Relaxed surfaces of Be8CSn7As12P4 (P1)

Miller indices refer to the conventional cell with roughly a = 7.8 Å, b = 12.5 Å, c = 7.8 Å, alpha = 71.7°, beta = 90.0°, gamma = 71.7°. A slab's termination, or an adsorbate's site, needn't be the most stable one. Unless it was free, the lattice is the bulk crystal's, which may come from another functional.

A (110) slab (24 As, 16 Be, 2 C, 8 P and 14 Sn atoms), relaxed in r2SCAN with the first 25 atoms held:
64
Lattice="7.7572 0 0 3.8756 11.6538 0 0 0 28.3764" pbc="T T F"
P 2.636 6.021 11.401
Be 6.637 1.484 11.679
Sn 2.963 1.494 11.777
As 8.473 2.795 11.987
As 5.042 2.889 12.424
Be 4.944 9.992 12.613
C 8.62 10.056 12.626
As 10.455 11.132 12.808
P 6.975 10.996 13.129
Be 2.773 6.903 13.378
Sn 6.821 6.838 13.52
As 4.602 8.139 13.76
As 8.873 8.399 13.924
Sn 8.661 3.55 14.452
Be 4.872 3.75 14.524
As 2.982 5.072 14.738
P 6.654 4.9 15.145
Be 3.003 0.221 15.163
Sn 6.678 0.254 15.3
As 4.595 1.762 15.591
As 1.184 1.407 15.872
Sn 4.77 8.737 16.279
Be 8.739 8.803 16.304
As 6.967 10.107 16.538
P 10.416 9.975 16.911
As 3.028 7.847 7.438
Sn 6.686 2.599 7.505
Sn 8.618 6.449 7.667
P 6.593 7.804 7.734
Be 4.871 6.553 7.757
As 4.715 4.359 8.159
Be 2.931 3.145 8.448
As 8.721 4.048 8.576
Sn 4.715 11.192 8.613
As 3.046 1.037 9.155
P 6.643 0.973 9.551
Be 8.751 11.548 9.576
Be 6.801 8.114 9.898
Sn 2.85 8.142 10.037
As 5.071 9.364 10.515
As 8.477 9.58 10.639
Sn 4.785 4.84 10.725
Be 8.718 4.748 10.77
As 6.985 6.168 11.045
Be 6.77 5.483 17.201
Sn 2.835 5.43 17.294
As 8.487 6.93 17.5
As 5.001 6.713 17.922
Be 0.948 2.087 18.17
Sn 4.82 2.158 18.182
As 6.985 3.584 18.432
P 2.656 3.368 18.747
Be 10.662 11.051 18.739
Sn 6.749 10.704 19.061
C 8.277 7.283 19.401
As 0.75 0.371 19.665
As 5.058 0.211 19.904
Be 5.258 6.887 20.135
P 6.91 8.274 20.121
Be 2.87 4.742 20.336
As 8.639 5.815 20.715
As 9.058 8.193 21.033
Sn 6.516 4.099 21.064
As 4.401 5.582 21.61

A (032) slab (48 As, 32 Be, 4 C, 16 P and 28 Sn atoms), relaxed in r2SCAN with the first 48 atoms held:
128
Lattice="7.7613 0 0 0.0404 26.8935 0 0 0 26.9243" pbc="T T F"
Be 2.984 9.542 11.202
Be 2.771 2.677 11.324
Sn 6.943 2.688 11.338
Sn 1.022 6.109 11.346
Sn 6.808 9.522 11.27
Sn 1.03 12.834 11.347
Sn 1.045 19.57 11.349
Be 4.925 19.746 11.342
C 1.048 26.247 11.333
Be 2.829 23.149 11.392
Sn 6.974 23.073 11.394
Be 4.906 6.002 11.546
Be 4.917 12.97 11.461
Be 3.019 16.242 11.463
Sn 6.828 16.233 11.455
Be 4.932 26.275 11.463
As 2.834 9.509 13.474
P 5.102 19.503 13.515
As 0.857 26.429 13.451
As 2.715 2.678 13.563
As 2.715 22.766 13.613
P 5.11 26.176 13.587
P 5.104 5.976 13.746
As 3.116 15.887 13.741
P 5.065 13.23 13.765
As 7.046 2.932 13.91
As 0.806 6.347 13.909
As 6.959 9.785 13.856
As 0.814 12.977 13.937
As 0.802 19.521 13.93
As 7.114 23.022 13.975
As 6.683 16.105 14.057
Sn 2.945 25.208 14.437
Be 6.882 25.228 14.369
Sn 4.888 1.626 14.514
Sn 4.903 8.363 14.516
Be 1.021 8.539 14.509
C 4.905 15.04 14.5
Sn 3.079 18.374 14.505
Be 6.669 18.363 14.491
Sn 4.92 21.795 14.512
Be 1.013 1.763 14.628
Sn 2.924 5.025 14.622
Be 6.877 5.034 14.63
Sn 3.07 11.865 14.561
Be 6.687 11.941 14.559
Be 1.028 15.067 14.629
Be 1.043 21.688 14.712
As 4.548 11.029 6.8
As 1.18 8.98 6.875
As 2.745 5.282 6.992
As 2.781 25.255 7.042
P 4.839 1.94 7.081
P 5 15.084 7.069
As 2.64 18.356 7.068
P 5.242 21.936 7.126
As 0.763 2.315 7.238
As 0.616 15.284 7.157
As 7.162 18.628 7.231
Be 6.703 1.193 7.542
Be 7.092 7.99 7.468
P 5.205 9.043 7.784
As 6.644 11.806 7.803
Sn 5.003 17.424 8.045
Sn 2.761 0.836 8.058
Sn 4.773 4.21 8.142
As 6.966 5.826 8.098
Sn 2.97 7.589 8.114
Sn 2.807 14.551 8.14
Sn 3.432 20.549 8.124
Be 6.605 14.124 8.176
Be 6.513 20.522 8.162
Be 1.067 4.319 8.257
Be 0.592 10.439 8.282
Sn 4.909 24.272 8.251
As 7.06 26.04 8.283
Be 0.978 17.273 8.366
Be 1.265 25.018 8.608
C 5.195 10.692 8.672
As 6.579 6.933 10.337
P 1.194 10.511 10.331
As 6.739 20.71 10.346
P 1.223 3.814 10.374
As 6.629 13.904 10.388
As 6.975 0.052 10.61
As 4.687 10.852 10.566
P 1.244 17.193 10.561
As 3.201 7.368 10.736
As 3.17 14.117 10.676
As 4.718 17.557 10.681
As 3.083 21.021 10.671
P 1.257 24.483 10.686
As 2.771 0.456 10.77
As 4.658 3.852 10.756
As 4.707 24.193 10.841
As 4.777 15.083 16.52
P 1.049 8.281 16.675
As 6.935 25.351 16.682
P 1.19 1.91 16.825
As 6.4 5.041 16.794
As 6.689 11.529 16.777
P 1.071 14.95 16.785
As 6.823 18.15 16.821
P 1.25 21.836 16.893
Be 2.89 13.976 17.031
Be 4.855 17.259 17.011
Be 2.922 0.688 17.128
As 4.817 1.692 17.132
As 4.595 8.31 17.149
As 3.121 18.542 17.146
Be 5.022 24.393 17.119
As 3.035 25.374 17.058
Be 4.711 3.815 17.215
Be 2.683 7.155 17.233
Be 4.805 10.548 17.228
As 3.017 11.788 17.206
As 4.778 22.09 17.186
As 2.823 4.853 17.279
Be 2.999 20.722 17.256
Sn 6.92 20.613 17.388
C 1.357 3.585 17.465
Sn 6.735 13.927 17.995
Sn 7.054 0.716 18.242
Sn 6.959 7.285 18.196
Sn 0.911 10.417 18.18
Sn 0.954 24.106 18.245
Sn 1.118 17.06 18.263
As 0.01 4.217 18.638

A (032) slab (48 As, 32 Be, 4 C, 16 P and 28 Sn atoms), relaxed in r2SCAN with the first 48 atoms held:
128
Lattice="7.7613 0 0 0.0404 26.8935 0 0 0 26.9243" pbc="T T F"
Be 2.984 9.542 11.202
Be 2.771 2.677 11.324
Sn 6.943 2.688 11.338
Sn 1.022 6.109 11.346
Sn 6.808 9.522 11.27
Sn 1.03 12.834 11.347
Sn 1.045 19.57 11.349
Be 4.925 19.746 11.342
C 1.048 26.247 11.333
Be 2.829 23.149 11.392
Sn 6.974 23.073 11.394
Be 4.906 6.002 11.546
Be 4.917 12.97 11.461
Be 3.019 16.242 11.463
Sn 6.828 16.233 11.455
Be 4.932 26.275 11.463
As 2.834 9.509 13.474
P 5.102 19.503 13.515
As 0.857 26.429 13.451
As 2.715 2.678 13.563
As 2.715 22.766 13.613
P 5.11 26.176 13.587
P 5.104 5.976 13.746
As 3.116 15.887 13.741
P 5.065 13.23 13.765
As 7.046 2.932 13.91
As 0.806 6.347 13.909
As 6.959 9.785 13.856
As 0.814 12.977 13.937
As 0.802 19.521 13.93
As 7.114 23.022 13.975
As 6.683 16.105 14.057
Sn 2.945 25.208 14.437
Be 6.882 25.228 14.369
Sn 4.888 1.626 14.514
Sn 4.903 8.363 14.516
Be 1.021 8.539 14.509
C 4.905 15.04 14.5
Sn 3.079 18.374 14.505
Be 6.669 18.363 14.491
Sn 4.92 21.795 14.512
Be 1.013 1.763 14.628
Sn 2.924 5.025 14.622
Be 6.877 5.034 14.63
Sn 3.07 11.865 14.561
Be 6.687 11.941 14.559
Be 1.028 15.067 14.629
Be 1.043 21.688 14.712
As 4.554 11.036 6.799
As 1.179 8.984 6.873
As 2.75 5.294 6.989
As 2.779 25.257 7.042
P 4.844 1.944 7.082
P 4.995 15.068 7.08
As 2.656 18.348 7.079
P 5.231 21.944 7.117
As 0.607 15.266 7.175
As 0.756 2.317 7.292
As 7.156 18.62 7.316
Be 7.09 7.997 7.465
Be 6.696 1.187 7.564
P 5.204 9.048 7.781
As 6.646 11.81 7.809
Sn 4.987 17.42 8.032
Sn 2.773 0.831 8.062
Sn 4.774 4.217 8.143
As 6.967 5.834 8.095
Sn 2.97 7.599 8.114
Sn 2.804 14.545 8.132
Sn 3.434 20.54 8.123
Be 6.606 14.13 8.179
Be 6.498 20.54 8.156
Be 1.073 4.342 8.256
Be 0.593 10.442 8.284
Sn 4.903 24.268 8.253
As 7.056 26.029 8.282
Be 0.993 17.298 8.363
Be 1.263 25.013 8.607
C 5.195 10.695 8.672
As 6.579 6.934 10.338
P 1.194 10.51 10.333
As 6.739 20.709 10.342
P 1.225 3.814 10.37
As 6.627 13.901 10.397
As 6.975 0.051 10.608
As 4.687 10.851 10.566
P 1.246 17.191 10.57
As 3.202 7.367 10.735
As 3.169 14.115 10.676
As 4.717 17.554 10.681
As 3.085 21.021 10.671
P 1.257 24.483 10.686
As 2.771 0.458 10.774
As 4.657 3.852 10.754
As 4.705 24.194 10.843
As 4.778 15.087 16.521
P 1.036 8.268 16.676
As 6.942 25.348 16.681
P 1.211 1.889 16.81
As 6.416 5.036 16.807
As 6.696 11.52 16.78
P 1.087 14.954 16.787
As 6.828 18.155 16.82
P 1.255 21.836 16.892
Be 2.9 13.968 17.036
Be 4.862 17.262 17.014
Be 2.941 0.676 17.125
As 4.831 1.689 17.132
As 4.6 8.299 17.144
As 3.126 18.542 17.145
Be 5.032 24.385 17.114
As 3.047 25.366 17.056
Be 4.72 3.814 17.221
Be 2.683 7.155 17.226
Be 4.809 10.531 17.225
As 3.029 11.783 17.207
As 4.783 22.086 17.184
As 2.825 4.847 17.273
Be 3.004 20.722 17.258
Sn 6.927 20.616 17.406
C 1.372 3.563 17.454
Sn 6.746 13.923 17.963
Sn 7.074 0.724 18.237
Sn 6.948 7.278 18.218
Sn 0.925 10.405 18.172
Sn 0.963 24.105 18.243
Sn 1.119 17.069 18.262
As 0.028 4.176 18.636

A (01-2) slab (48 As, 32 Be, 4 C, 16 P and 28 Sn atoms), relaxed in r2SCAN with the first 64 atoms held:
128
Lattice="7.7613 0 0 0.0653 26.8793 0 0 0 25.0422" pbc="T T F"
C 1.007 2.83 10.348
Be 4.912 9.324 10.348
Sn 3.098 19.615 10.324
Be 6.687 19.625 10.309
Be 4.892 2.717 10.417
Sn 1.028 9.548 10.382
Sn 1.043 16.267 10.384
Sn 1.064 22.989 10.397
Sn 2.97 26.437 10.405
Be 6.907 26.506 10.401
Sn 2.93 6.098 10.455
Be 6.883 6.093 10.466
Sn 3.082 12.915 10.545
Be 6.699 12.942 10.616
Be 4.93 16.205 10.55
Be 4.944 23.055 10.56
As 6.98 3.827 10.893
P 5.07 0.682 11.033
As 6.585 10.721 10.997
P 5.111 7.241 11.059
As 6.632 17.514 11.058
P 5.121 20.925 11.057
As 6.756 24.355 11.129
As 0.817 0.895 11.227
As 2.785 3.603 11.204
As 0.821 20.54 11.213
As 3.222 10.465 11.359
As 0.826 13.874 11.384
As 3.201 17.272 11.413
As 0.812 7.212 11.463
As 3.12 24.087 11.517
P 5.078 14.121 11.565
Be 2.771 3.948 13.477
Sn 6.943 3.939 13.493
C 4.918 14.033 13.516
Be 1.061 20.527 13.516
Sn 4.888 0.591 13.553
Sn 4.909 7.313 13.566
Be 2.99 10.83 13.57
Sn 6.815 10.76 13.574
Be 1.041 13.919 13.586
Be 3.032 17.296 13.635
Sn 6.84 17.301 13.624
Sn 4.938 20.751 13.551
Be 1.013 0.529 13.719
Be 1.028 7.379 13.729
Sn 6.992 24.117 13.713
Be 2.848 24.145 13.784
As 3.128 15.03 14.061
As 2.715 1.838 14.226
P 1.205 5.249 14.226
P 1.219 11.884 14.202
P 1.259 18.444 14.228
As 2.734 21.924 14.165
As 2.84 8.678 14.298
As 4.666 4.864 14.381
As 4.727 12.097 14.396
As 6.696 14.806 14.373
As 7.133 21.668 14.528
As 7.046 1.596 14.581
As 4.722 18.415 14.632
As 4.736 25.077 14.553
As 6.965 8.41 14.686
P 1.226 25.324 14.734
Sn 4.98 11.78 6.737
Sn 4.896 4.892 6.768
Sn 6.807 15.102 6.841
Sn 6.749 21.755 6.785
Sn 5.021 25.054 6.79
Sn 7.06 1.608 7.048
Sn 6.858 8.311 7.042
Be 2.849 8.46 7.72
Be 0.999 18.326 7.744
As 3.168 19.426 7.695
As 2.789 6.241 7.825
Be 2.965 15.315 7.815
Be 3.111 21.738 7.791
Be 1.13 24.951 7.775
As 2.87 26.317 7.776
Be 2.874 1.643 7.95
P 1.138 9.726 7.851
Be 1.017 11.904 7.903
As 2.931 13.097 7.925
P 1.126 16.279 7.866
C 4.885 18.373 7.88
P 1.23 22.782 7.867
Be 1.056 4.903 7.972
As 6.624 19.31 8.036
As 4.739 9.474 8.098
As 4.817 2.605 8.16
As 6.93 5.944 8.198
As 4.833 16.473 8.175
As 7.053 26.07 8.202
As 6.837 12.884 8.34
As 4.874 22.868 8.32
P 1.144 2.811 8.489
C 1.045 25.729 16.523
Be 4.894 5.411 16.65
Be 4.831 12.383 16.648
Sn 1.117 12.316 16.739
As 6.627 13.898 16.706
Sn 3.064 15.604 16.692
Sn 1.183 19.036 16.741
Sn 2.874 22.523 16.745
As 7.001 0.03 16.817
Sn 1.129 5.571 16.772
P 5.075 17.285 16.844
P 5.064 23.838 16.78
Be 4.85 25.889 16.813
Sn 2.964 2.161 16.854
As 6.648 7.017 16.868
Sn 3.097 8.954 16.944
As 6.799 20.64 16.862
Be 6.94 22.849 16.863
Be 6.879 16.075 17.014
Be 4.876 19.396 17.003
Be 7.008 2.276 17.081
P 5.179 3.327 17.229
Be 6.85 9.197 17.274
P 5.132 10.372 17.275
As 2.736 26.518 17.545
As 0.873 24.034 17.656
As 3.299 6.51 17.843
As 3.225 13.344 17.928
As 0.992 16.756 17.908
As 0.938 3.31 18.021
As 0.96 10.069 18.038
As 3.117 20.268 18.003

A (2-10) slab (48 As, 32 Be, 4 C, 16 P and 28 Sn atoms), relaxed in r2SCAN with the first 64 atoms held:
128
Lattice="7.7572 0 0 -0.0247 26.8607 0 0 0 25.0254" pbc="T T F"
As 2.976 9.528 10.326
As 4.972 26.449 10.312
As 3.092 2.709 10.427
As 0.701 19.51 10.351
As 0.702 26.165 10.431
As 3.104 22.78 10.482
As 0.71 5.968 10.599
As 0.722 13.197 10.57
As 2.685 15.919 10.609
P 6.541 2.937 10.749
P 6.648 9.761 10.703
As 5.035 6.379 10.775
As 5.022 12.988 10.803
As 5.047 19.535 10.802
P 6.493 23.016 10.799
P 6.963 16.103 10.906
Be 6.63 25.14 11.219
Be 4.866 8.591 11.283
Sn 0.894 1.706 11.396
Be 4.864 1.765 11.356
Sn 0.897 8.417 11.405
Be 6.824 11.828 11.415
Be 4.932 15.103 11.428
C 0.851 15.15 11.383
Be 6.866 18.272 11.361
Sn 2.784 18.402 11.414
Sn 0.873 21.853 11.397
Sn 2.921 25.219 11.354
Sn 2.957 5.045 11.541
Be 6.631 4.96 11.492
Sn 2.782 11.877 11.458
Be 4.859 21.725 11.49
As 4.589 8.315 13.523
As 1.103 15.254 13.485
As 6.839 25.194 13.499
As 4.59 14.97 13.603
As 6.955 18.374 13.599
As 4.61 2.001 13.743
As 6.992 11.585 13.654
As 6.573 4.724 13.782
As 4.573 21.633 13.772
P 2.647 18.602 13.922
As 1.141 22.044 13.947
P 2.754 25.427 13.875
As 1.153 1.793 13.975
As 1.178 8.34 13.975
P 2.624 11.821 13.971
P 3.094 4.907 14.078
Be 2.761 13.944 14.391
Be 2.996 7.076 14.534
Sn 6.809 14.023 14.527
Be 0.97 17.43 14.528
Be 0.972 24.256 14.456
Be 2.955 0.633 14.587
Sn 6.67 0.681 14.63
Be 1.062 3.908 14.6
C 4.739 3.955 14.555
Sn 6.671 7.207 14.587
Sn 4.761 10.657 14.569
Sn 4.757 17.371 14.568
Sn 4.76 24.082 14.578
Be 0.989 10.53 14.663
Be 2.737 20.625 14.664
Sn 6.82 20.71 14.713
As 6.724 21.353 6.909
As 4.69 4.299 6.991
As 4.744 11.097 6.962
As 7.068 7.605 7.14
As 6.998 14.413 7.084
As 4.748 17.753 7.092
As 6.455 0.671 7.377
As 4.502 24.99 7.365
Be 0.905 20.551 7.581
P 2.75 21.538 7.611
Be 2.96 10.102 7.774
As 1.234 11.423 7.767
As 1.268 4.393 7.916
Be 3.127 3.126 8.043
Be 2.903 17.039 7.976
Be 0.965 0.078 8.134
P 3.097 0.972 8.091
Sn 6.837 10.002 8.134
As 1.057 18.386 8.109
Sn 4.772 20.111 8.143
Sn 6.695 3.155 8.192
Sn 4.879 6.615 8.158
P 2.735 8.04 8.171
Sn 4.839 13.402 8.205
As 1.09 24.794 8.165
Be 0.996 6.647 8.318
Sn 6.78 16.644 8.35
Be 2.957 23.542 8.3
Sn 6.531 23.54 8.267
Be 0.923 13.562 8.361
P 2.66 14.987 8.381
C 4.652 26.789 8.369
As 4.924 3.942 16.569
As 2.809 14.068 16.685
As 0.839 23.992 16.684
As 3.017 0.357 16.84
As 0.848 3.741 16.845
As 0.817 17.613 16.839
As 2.909 6.976 16.863
As 0.65 10.681 16.926
As 2.591 20.455 16.966
Be 6.714 2.674 17.055
Be 4.895 6.122 17.068
P 6.583 7.35 17.127
Be 4.788 13.216 17.141
P 6.683 14.227 17.057
P 6.618 0.563 17.16
As 4.956 10.902 17.239
Be 6.765 16.367 17.18
As 4.89 17.419 17.186
C 0.823 19.535 17.156
Be 6.927 22.725 17.215
As 4.989 23.885 17.202
Be 6.642 9.441 17.277
Be 4.88 19.553 17.278
P 7.003 20.514 17.263
Be 4.878 26.17 17.258
Sn 2.809 9.446 17.457
Sn 3.032 2.732 18.05
Sn 2.731 16.275 18.243
Sn 0.91 26.195 18.193
Sn 0.787 5.99 18.292
Sn 0.932 13.022 18.295
Sn 2.664 22.856 18.25

A (100) slab (48 As, 32 Be, 4 C, 16 P and 28 Sn atoms), relaxed in r2SCAN with the first 54 atoms held:
128
Lattice="12.2627 0 0 -4.8954 14.7218 0 0 0 28.8721" pbc="T T F"
Sn 4.29 4.577 11.53
Sn 1.842 11.938 11.53
Be 5.407 0.749 11.585
Be 2.959 8.11 11.585
As 10.061 2.177 11.74
As 7.613 9.537 11.74
As 8.423 6.132 11.776
As 5.975 13.493 11.776
Be 9.153 0.128 12.255
Be 6.706 7.489 12.255
Sn 8.02 3.66 12.407
Sn 5.572 11.02 12.407
As 0.015 4.922 12.7
As -2.432 12.283 12.7
P 1.229 1.691 13.073
P -1.219 9.052 13.073
Be -0.527 2.874 13.337
Be -2.975 10.235 13.337
Sn -1.844 6.619 13.359
Sn -4.292 13.98 13.359
As 4.642 0.796 13.755
As 2.194 8.157 13.755
As 3.889 4.162 14.035
As 1.442 11.523 14.035
Be 2.912 2.155 14.339
Be 0.464 9.516 14.339
Sn 1.818 5.663 14.409
Sn -0.63 13.024 14.409
As 6.231 7.111 14.463
As 3.783 14.471 14.463
P 7.505 3.665 14.889
P 5.057 11.025 14.889
Be 5.724 4.95 15.128
Be 3.276 12.311 15.128
Sn 6.729 1.292 15.198
Sn 4.281 8.653 15.198
As 11.254 2.981 15.698
As 8.806 10.342 15.698
As 9.912 6.178 15.865
As 7.465 13.539 15.865
Be 9.263 4.063 16.137
Be 6.816 11.424 16.137
Sn 10.469 0.55 16.192
Sn 8.021 7.91 16.192
As 2.086 1.941 16.478
As -0.362 9.302 16.478
P 1.079 5.273 16.813
P -1.369 12.634 16.813
C 0.605 3.382 17.012
Be -0.61 6.852 17.042
C -1.843 10.743 17.012
Be -3.058 14.213 17.042
As 4.805 4.937 17.208
As 2.358 12.298 17.208
As 3.989 6.391 7.115
As 1.474 13.652 7.084
P 2.515 10.317 7.273
P 5.293 3.041 7.36
Sn 4.862 0.754 8.083
Be 3.828 4.358 8.114
As 5.154 12.715 8.125
As 7.777 5.438 8.155
Sn 2.341 8.055 8.192
Be 1.147 11.683 8.155
As 8.739 10.208 8.315
As 9.025 2.23 8.353
As 6.305 9.931 8.607
Be 3.919 10.942 8.727
Be 6.912 3.359 8.81
Sn 3.276 14.467 8.839
Sn 5.842 7.066 8.862
As -0.372 1.154 9.035
P -3.954 12.102 9.598
Be 6.582 13.626 9.581
C 10.479 2.459 9.778
As 2.397 4.068 9.811
P -1.358 4.259 9.809
Be 9.135 5.379 9.843
As -0.169 11.373 9.917
C 7.618 10.435 9.999
As 1.098 7.349 10.339
As -1.244 14.716 10.267
Be 0.556 5.146 10.418
Sn -1.077 8.921 10.455
Be -1.959 12.589 10.52
Sn 1.693 1.672 10.554
As 6.112 2.837 10.885
As 3.642 10.186 10.862
P 4.86 7.021 11.246
P 2.404 14.374 11.252
As 6.108 0.777 17.667
As 3.66 8.132 17.664
Sn 4.182 2.51 17.947
Be 2.886 5.981 17.872
Be 0.436 13.354 17.875
Sn 1.729 9.867 17.957
As 6.002 10.972 18.229
As 8.627 3.649 18.274
P 9.706 0.485 18.617
P 7.276 7.805 18.614
Sn 6.772 5.33 18.902
Sn 4.251 12.766 18.937
Be 7.853 1.628 18.969
As 0.158 3.093 18.972
Be 5.416 8.902 18.991
As -2.201 10.335 18.972
Be 11.667 1.005 19.135
Be 9.272 8.22 19.126
As -1.345 6.829 19.187
As -3.76 14.417 19.26
Sn 8.024 11.917 19.456
Be 2.031 3.719 20.05
As 2.249 5.875 20.1
Be -0.368 11.096 20.086
As -0.185 13.244 20.115
Sn 10.366 4.395 20.19
P 3.666 2.472 20.429
P 1.215 9.796 20.431
Be 5.611 3.014 21.072
Be 3.155 10.355 21.073
Sn 4.426 6.714 21.157
Sn 0.321 7.437 21.197
Sn 1.979 14.116 21.192
Sn 2.884 0.134 21.292
As 7.47 1.824 21.276
As 5.017 9.16 21.253
As 6.38 5.072 21.486
As 3.909 12.424 21.501

A (100) slab (48 As, 32 Be, 4 C, 16 P and 28 Sn atoms), relaxed in r2SCAN with the first 54 atoms held:
128
Lattice="12.2627 0 0 -4.8954 14.7218 0 0 0 28.8721" pbc="T T F"
Sn 4.29 4.577 11.53
Sn 1.842 11.938 11.53
Be 5.407 0.749 11.585
Be 2.959 8.11 11.585
As 10.061 2.177 11.74
As 7.613 9.537 11.74
As 8.423 6.132 11.776
As 5.975 13.493 11.776
Be 9.153 0.128 12.255
Be 6.706 7.489 12.255
Sn 8.02 3.66 12.407
Sn 5.572 11.02 12.407
As 0.015 4.922 12.7
As -2.432 12.283 12.7
P 1.229 1.691 13.073
P -1.219 9.052 13.073
Be -0.527 2.874 13.337
Be -2.975 10.235 13.337
Sn -1.844 6.619 13.359
Sn -4.292 13.98 13.359
As 4.642 0.796 13.755
As 2.194 8.157 13.755
As 3.889 4.162 14.035
As 1.442 11.523 14.035
Be 2.912 2.155 14.339
Be 0.464 9.516 14.339
Sn 1.818 5.663 14.409
Sn -0.63 13.024 14.409
As 6.231 7.111 14.463
As 3.783 14.471 14.463
P 7.505 3.665 14.889
P 5.057 11.025 14.889
Be 5.724 4.95 15.128
Be 3.276 12.311 15.128
Sn 6.729 1.292 15.198
Sn 4.281 8.653 15.198
As 11.254 2.981 15.698
As 8.806 10.342 15.698
As 9.912 6.178 15.865
As 7.465 13.539 15.865
Be 9.263 4.063 16.137
Be 6.816 11.424 16.137
Sn 10.469 0.55 16.192
Sn 8.021 7.91 16.192
As 2.086 1.941 16.478
As -0.362 9.302 16.478
P 1.079 5.273 16.813
P -1.369 12.634 16.813
C 0.605 3.382 17.012
Be -0.61 6.852 17.042
C -1.843 10.743 17.012
Be -3.058 14.213 17.042
As 4.805 4.937 17.208
As 2.358 12.298 17.208
As 3.998 6.394 7.108
As 1.463 13.668 7.075
P 2.522 10.328 7.26
P 5.288 3.043 7.357
Sn 4.849 0.757 8.085
Be 3.822 4.366 8.108
Be 1.153 11.693 8.142
As 5.138 12.747 8.14
As 7.784 5.432 8.155
Sn 2.354 8.066 8.178
As 8.75 10.19 8.318
As 9.041 2.247 8.352
As 6.314 9.893 8.604
Be 3.943 10.938 8.711
Be 6.896 3.367 8.807
Sn 3.265 14.481 8.836
Sn 5.85 7.065 8.863
As -0.377 1.164 9.041
P -3.962 12.092 9.591
Be 6.584 13.629 9.58
C 10.479 2.476 9.792
As 2.4 4.074 9.81
P -1.349 4.275 9.793
Be 9.141 5.391 9.842
As -0.168 11.39 9.903
C 7.619 10.421 9.996
As 1.106 7.348 10.321
As -1.252 14.715 10.27
Be 0.557 5.15 10.422
Sn -1.041 8.94 10.463
Be -1.971 12.588 10.518
Sn 1.691 1.683 10.556
As 6.111 2.835 10.882
As 3.647 10.187 10.852
P 4.861 7.019 11.242
P 2.4 14.376 11.249
As 6.107 0.769 17.663
As 3.662 8.13 17.661
Sn 4.18 2.506 17.947
Be 2.886 5.985 17.868
Sn 1.734 9.868 17.946
Be 0.434 13.343 17.877
As 8.585 3.634 18.247
As 6.116 10.991 18.238
P 9.724 0.463 18.615
P 7.279 7.818 18.613
Sn 6.762 5.35 18.901
Sn 4.305 12.72 18.906
Be 7.866 1.602 18.96
As 0.18 3.045 18.97
Be 5.421 8.954 18.959
As -2.253 10.39 18.97
Be 11.717 0.931 19.126
Be 9.276 8.276 19.123
As -1.338 6.87 19.205
As -3.783 14.257 19.212
Be 2.041 3.716 20.049
Sn 10.382 4.404 20.039
Sn 7.943 11.776 19.966
As 2.254 5.874 20.096
Be -0.399 11.077 20.055
As -0.191 13.232 20.106
P 3.663 2.453 20.42
P 1.221 9.809 20.418
Be 5.602 3.009 21.062
Sn 4.431 6.73 21.15
Be 3.159 10.369 21.063
Sn 2.809 0.102 21.216
As 7.466 1.811 21.246
Sn 0.353 7.459 21.204
As 5.024 9.171 21.241
Sn 1.984 14.091 21.16
As 6.375 5.066 21.479
As 3.93 12.425 21.481

A (210) slab (36 As, 24 Be, 3 C, 12 P and 21 Sn atoms), relaxed in r2SCAN with the first 40 atoms held:
96
Lattice="7.7572 0 0 -0.0122 21.9587 0 0 0 26.0202" pbc="T T F"
As 4.601 2.833 11.021
Be 3.009 1.238 11.13
Be 6.649 17.914 11.102
As 0.721 19.207 11.051
As 4.991 19.507 11.119
Sn 6.684 1.314 11.248
As 4.591 13.577 11.159
Be 6.837 6.918 11.33
Be 2.756 12.239 11.304
Sn 2.94 17.9 11.258
As 1.19 2.592 11.403
Sn 2.794 6.933 11.393
As 0.734 8.524 11.432
Sn 6.839 12.28 11.394
As 5.035 8.219 11.501
As 1.16 13.811 11.539
As 3.098 0.028 13.015
As 7.004 5.426 13.017
As 2.698 10.723 13.037
As 6.858 16.641 12.994
Be 1.002 3.982 13.231
Sn 4.774 4.14 13.228
C 0.863 9.648 13.224
Be 4.944 9.584 13.233
Sn 4.779 15.11 13.232
Be 0.99 15.323 13.233
Sn 0.888 20.609 13.227
Be 4.858 20.68 13.228
P 6.547 0.028 13.411
P 2.636 5.435 13.412
P 6.975 10.701 13.385
P 2.773 16.613 13.435
As 4.602 8.218 14.932
As 0.713 13.803 14.901
As 0.716 2.588 15.039
Be 2.773 6.926 14.982
As 1.115 8.518 15
Be 6.878 12.208 15.01
Sn 6.821 6.912 15.139
Sn 2.796 12.284 15.129
As 0.769 13.799 6.972
As 0.685 2.48 7.197
As 5.058 13.947 7.186
As 1.186 19.403 7.188
As 5.004 3.048 7.343
Sn 5.067 6.718 7.477
Sn 2.964 12.68 7.731
As 4.59 19.739 7.66
Be 6.769 12.709 7.776
Sn 3.028 1.582 7.878
Be 6.53 1.583 7.937
Be 2.885 18.289 7.941
Sn 6.788 18.316 7.919
As 3.049 5.632 9.137
Sn 4.85 9.29 9.132
As 6.924 10.949 9.074
As 3.12 16.447 9.098
Sn 0.815 4.177 9.202
Be 1.102 20.455 9.221
As 6.522 21.699 9.174
Be 4.849 14.978 9.271
Sn 0.914 15.086 9.264
Be 4.89 4.29 9.384
P 6.554 5.717 9.489
P 2.839 10.899 9.471
P 6.529 16.391 9.491
C 4.708 20.681 9.463
P 3.065 21.654 9.547
Be 0.987 10.013 9.791
Be 6.602 1.47 14.97
As 4.525 19.345 15.013
Be 2.896 17.837 15.091
Sn 2.889 1.178 15.334
As 5.069 13.581 15.304
Sn 6.671 17.856 15.285
As 1.145 19.167 15.371
As 4.928 2.79 15.51
Be 0.978 10.09 16.594
Be 4.811 4.686 16.682
Be 4.933 15.379 16.672
Sn 0.958 4.538 16.756
Sn 4.869 10.01 16.783
C 4.272 20.148 16.839
As 3.16 16.636 16.905
As 3.02 5.935 17.124
As 6.994 11.289 17.224
Be 1.281 20.337 17.233
As 5.926 21.183 17.161
P 6.588 5.69 17.337
P 6.67 16.355 17.323
P 3.038 21.512 17.289
P 2.691 11.087 17.369
Sn 1.063 14.831 17.494
As 3.833 18.661 18.228
Be 6.007 18.113 18.266
As 7.257 19.938 18.537
